Relaxed structures: I41/amd In2S3(001) on Fm-3m SrTe(100)

2 cells of In2S3(001) on 5 of SrTe(100), with [110] along [01-3]; the film is strained by −2.3% and −2.3% in the plane and +2.9% along its normal. The learned potential PET-MAD placed the film on the substrate, for up to three pairs of terminations. DFT then relaxed up to 6 Å on each side of the interface, with the rest of the substrate held and the rest of the film rigid, and the same atoms of each slab alone.

The interface (48 In, 72 S, 30 Sr and 30 Te atoms), relaxed in r2SCAN+rVV10:
180
Lattice="4.723 9.446 0 -9.446 4.723 0 0 0 56" pbc="T T F"
Te -9.442 4.727 6.754
Te -4.719 4.727 6.754
Te 0.004 4.727 6.754
Te -4.719 9.45 6.754
Te 0.004 9.45 6.754
Sr -2.355 2.364 6.88
Sr -7.078 7.087 6.88
Sr -2.355 7.087 6.88
Sr 2.368 7.087 6.88
Sr -2.355 11.81 6.88
Te -2.358 2.365 10.139
Sr -9.439 4.728 10.096
Sr -4.716 4.728 10.096
Sr 0.007 4.728 10.096
Te -7.081 7.089 10.139
Te -2.358 7.089 10.139
Te 2.365 7.089 10.139
Sr -4.716 9.45 10.096
Sr 0.007 9.45 10.096
Te -2.358 11.812 10.139
Te 0 0 13.446
Sr -2.361 2.361 13.446
Te -4.723 4.723 13.446
Te 0 4.723 13.446
Sr -7.085 7.085 13.446
Sr -2.361 7.085 13.446
Sr 2.361 7.085 13.446
Te -4.723 9.446 13.446
Te 0 9.446 13.446
Sr -2.362 11.808 13.446
Sr 0 0 16.785
Te -2.361 2.361 16.785
Sr -4.723 4.723 16.785
Sr 0 4.723 16.785
Te -7.085 7.085 16.785
Te -2.361 7.085 16.785
Te 2.361 7.085 16.785
Sr -4.723 9.446 16.785
Sr 0 9.446 16.785
Te -2.362 11.808 16.785
Sr -2.375 2.358 20.099
Te -4.74 4.713 20.139
Te -0.01 4.708 20.08
Sr -7.099 7.074 20.128
Sr -2.359 7.079 20.052
Sr 2.381 7.086 20.127
Te 0.022 9.446 20.138
Te -4.708 9.451 20.08
Sr -2.343 11.802 20.099
Te -4.72 14.164 20.229
Te -2.358 7.075 23.25
Sr -0.044 4.816 23.36
Te 2.459 7.007 23.419
Te -7.173 7.146 23.421
Sr -4.67 9.338 23.36
Te -2.498 2.442 23.463
Sr -4.802 4.885 23.533
Sr 0.089 9.265 23.53
Te -2.211 11.707 23.463
Sr -4.717 14.159 23.747
In -2.937 2.773 26.344
S -1.56 5.083 26.344
S -3.135 9.056 26.346
In -1.762 11.368 26.345
S -0.5 1.785 26.42
S -4.199 12.351 26.42
S -5.151 4.099 26.658
S 0.453 10.04 26.656
S 1.776 6.365 26.988
S -6.469 7.767 26.988
In 0.642 4.024 27.117
In -5.335 10.109 27.122
In -2.348 7.068 27.675
In -4.71 14.152 28.005
S -2.967 2.871 29.2
S -1.727 11.262 29.2
In -5.227 4.121 29.382
In 0.533 10.011 29.379
S -7.578 5.265 29.519
S -4.038 6.433 29.452
In 1.686 6.51 29.499
In -6.381 7.62 29.497
S -0.655 7.699 29.451
S 2.882 8.866 29.519
S 0.626 4.074 29.614
S -5.321 10.057 29.617
In -1.358 3.459 30.964
In -3.336 10.675 30.965
S -5.306 4.133 32.017
S 1.778 6.495 32.017
S -6.474 7.638 32.014
S 0.611 10 32.014
In -7.526 5.338 32.187
In -4.254 6.434 32.188
In -0.441 7.7 32.187
In 2.831 8.796 32.188
S -0.534 1.618 32.377
S -1.801 5.43 32.38
S -2.896 8.702 32.377
S -4.162 12.514 32.38
S -3.983 6.52 34.849
S 3.102 8.881 34.849
S -7.791 5.25 34.85
S -0.707 7.611 34.85
In -0.615 1.885 35.041
In -1.717 5.159 35.039
In -2.977 8.97 35.041
In -4.078 12.243 35.039
S -2.917 2.937 35.212
S 0.585 4.107 35.211
S -5.278 10.021 35.212
S -1.777 11.192 35.211
In -5.888 5.886 36.276
In 1.197 8.248 36.276
S -0.575 1.771 37.726
S -1.759 5.277 37.726
S -2.937 8.855 37.726
S -4.12 12.362 37.726
In -2.935 2.933 37.794
In 0.603 4.116 37.793
In -5.297 10.017 37.794
In -1.759 11.201 37.793
S -5.298 4.094 37.862
S 1.786 6.456 37.862
S -6.482 7.677 37.862
S 0.602 10.039 37.862
In -2.346 7.068 39.316
In -4.708 14.152 39.316
S -2.957 2.928 40.375
S 0.625 4.118 40.376
S -5.319 10.012 40.375
S -1.737 11.203 40.376
In -5.26 3.977 40.545
In 1.825 6.339 40.545
In -6.52 7.791 40.546
In 0.564 10.152 40.546
S -7.524 5.338 40.741
S -4.252 6.431 40.739
S -0.44 7.7 40.741
S 2.833 8.793 40.739
S -5.344 4.247 43.207
S 1.74 6.609 43.207
S -6.437 7.524 43.209
S 0.647 9.885 43.209
In -7.794 5.254 43.403
In -3.984 6.517 43.401
In -0.71 7.616 43.403
In 3.1 8.878 43.401
S -0.57 1.733 43.574
S -1.764 5.314 43.572
S -2.931 8.817 43.574
S -4.125 12.398 43.572
In -7.071 9.43 44.635
In 0.014 11.791 44.635
S -2.871 2.95 46.115
S 0.54 4.087 46.113
S -7.632 5.3 46.118
S -4.148 6.46 46.115
S -0.547 7.662 46.118
S 2.936 8.822 46.115
S -5.232 10.034 46.115
S -1.821 11.172 46.113
In -0.551 1.671 46.162
In -1.782 5.365 46.16
In -2.913 8.756 46.162
In -4.144 12.45 46.16
In -5.89 5.886 47.851
In 1.195 8.248 47.851
S -0.607 1.842 48.734
In -2.938 2.932 48.655
In 0.6 4.112 48.655
S -1.73 5.202 48.734
S -2.969 8.926 48.734
In -5.3 10.017 48.655
In -1.762 11.196 48.655
S -4.092 12.286 48.734
S -5.247 3.947 49.264
S 1.837 6.309 49.264
S -6.538 7.819 49.268
S 0.547 10.18 49.268

The strained slab of I41/amd In2S3(001) alone (48 In and 72 S atoms), relaxed in r2SCAN+rVV10:
120
Lattice="4.723 9.446 0 -9.446 4.723 0 0 0 36" pbc="T T F"
S -0.628 1.915 6.532
S -1.7 5.127 6.535
S -2.99 8.999 6.532
S -4.064 12.211 6.535
S -5.267 4.016 7.068
In 0.604 4.111 7.15
S 1.817 6.378 7.067
S -6.51 7.746 7.067
S 0.574 10.109 7.067
In -2.935 2.93 7.151
In -5.298 10.014 7.151
In -1.758 11.195 7.151
In -2.343 7.065 7.948
In -4.705 14.15 7.948
In -5.318 4.178 9.634
In 1.766 6.539 9.633
In -6.452 7.58 9.63
In 0.633 9.942 9.631
S -2.99 2.908 9.693
S 0.667 4.126 9.692
S -7.683 5.279 9.678
S -4.086 6.48 9.677
S -0.599 7.641 9.678
S 2.998 8.84 9.678
S -5.352 9.992 9.693
S -1.693 11.212 9.693
In -1.164 3.524 11.196
In -3.525 10.608 11.196
S -5.302 4.131 12.217
S 1.782 6.493 12.217
S -6.47 7.636 12.215
S 0.615 9.998 12.215
In -7.522 5.337 12.387
In -4.25 6.432 12.389
In -0.438 7.698 12.387
In 2.835 8.794 12.389
S -0.53 1.616 12.577
S -1.797 5.428 12.581
S -2.892 8.7 12.577
S -4.158 12.512 12.581
S -3.979 6.518 15.05
S 3.106 8.88 15.05
S -7.787 5.248 15.051
S -0.703 7.61 15.051
In -0.611 1.883 15.242
In -1.713 5.157 15.239
In -2.973 8.968 15.242
In -4.074 12.241 15.239
S -2.913 2.935 15.412
S 0.589 4.105 15.411
S -5.274 10.02 15.412
S -1.773 11.19 15.411
In -5.884 5.885 16.477
In 1.201 8.246 16.477
S -0.571 1.769 17.926
S -1.754 5.276 17.926
S -2.933 8.854 17.926
S -4.116 12.36 17.926
In -2.931 2.931 17.994
In 0.607 4.115 17.994
In -5.293 10.015 17.994
In -1.755 11.199 17.994
S -5.295 4.092 18.062
S 1.79 6.454 18.062
S -6.478 7.676 18.063
S 0.606 10.037 18.063
In -2.342 7.066 19.516
In -4.704 14.15 19.516
S -2.953 2.926 20.576
S 0.629 4.116 20.576
S -5.314 10.01 20.576
S -1.733 11.201 20.576
In -5.256 3.976 20.746
In 1.829 6.337 20.746
In -6.516 7.789 20.746
In 0.568 10.15 20.746
S -7.52 5.337 20.942
S -4.248 6.43 20.939
S -0.436 7.698 20.942
S 2.837 8.791 20.939
S -5.34 4.245 23.407
S 1.744 6.607 23.407
S -6.433 7.522 23.41
S 0.651 9.883 23.41
In -7.79 5.252 23.604
In -3.98 6.515 23.601
In -0.706 7.614 23.604
In 3.104 8.877 23.601
S -0.566 1.731 23.774
S -1.76 5.312 23.773
S -2.927 8.816 23.774
S -4.121 12.396 23.773
In -7.067 9.428 24.835
In 0.018 11.79 24.835
S -2.867 2.948 26.315
S 0.544 4.085 26.313
S -7.628 5.298 26.318
S -4.144 6.458 26.316
S -0.543 7.66 26.318
S 2.94 8.82 26.316
S -5.229 10.033 26.315
S -1.817 11.17 26.313
In -0.547 1.67 26.363
In -1.778 5.364 26.36
In -2.909 8.754 26.363
In -4.14 12.448 26.36
In -5.886 5.884 28.051
In 1.199 8.246 28.051
S -0.603 1.84 28.934
In -2.935 2.93 28.855
In 0.604 4.11 28.855
S -1.726 5.2 28.934
S -2.965 8.925 28.934
In -5.296 10.015 28.855
In -1.758 11.194 28.855
S -4.088 12.285 28.934
S -5.243 3.946 29.464
S 1.841 6.307 29.464
S -6.534 7.817 29.468
S 0.551 10.178 29.468
